Relaxed point defects in Y3CdN (Imma)

Each is one defect in a periodic cell, named by the atoms that it adds and removes. Nearby atoms may have rearranged, and its site needn't be the most stable one. Unless it was free, the lattice is the bulk crystal's, which may come from another functional.

One N vacancy (Cd10N9Y30), relaxed in r2SCAN:
49
Lattice="-6.8308 0 6.8003 0 -9.6039 6.8003 3.4154 4.8019 10.2004" pbc="T T T"
Cd -0.001 -2.402 3.376
N -3.415 0 3.4
Y -1.705 0.253 5.121
Y -0.002 -2.399 6.437
N -0.002 -4.799 6.804
Cd -3.424 -2.394 6.823
N 0.002 -0.001 6.803
Y -0.002 -7.118 7.191
Y -0.001 2.395 7.156
Y -5.135 -4.552 8.521
Y -1.728 -4.521 8.49
Y 1.714 -0.276 8.489
Y -1.682 -0.249 8.516
Y -5.058 -0.278 8.551
Y -3.403 -7.189 9.83
Cd 0.001 -7.217 10.23
N -3.417 -4.8 10.2
Cd 0 -2.399 10.179
N -3.415 0 10.201
Cd 0.004 2.402 10.22
Y -3.399 -2.405 10.574
Y -5.08 -9.321 11.835
Y -1.699 -5.063 11.889
Y 1.709 -5.056 11.893
Y -5.107 -5.047 11.908
Y 1.692 0.245 11.893
Y -5.125 0.254 11.908
Y -1.716 0.261 11.912
Y 1.665 4.519 11.966
Y -0.016 -2.397 13.227
Cd -3.419 -7.204 13.581
N 0 -4.802 13.6
Cd -3.415 -2.403 13.622
N 0.001 -0.002 13.601
Cd -3.417 2.415 13.571
Y -0.013 2.387 13.971
Y -1.734 -4.553 15.285
Y -5.129 -4.526 15.312
Y 1.643 -4.524 15.25
Y -1.687 -0.281 15.312
Y 1.72 -0.249 15.28
Y -3.414 -7.197 16.645
Y -3.413 2.316 16.61
N -3.418 -4.801 16.998
Cd 0.008 -2.408 16.978
N -3.414 -0.003 16.997
Y -3.413 -2.403 17.364
Y -1.71 -5.055 18.68
Cd -3.414 -2.4 20.425
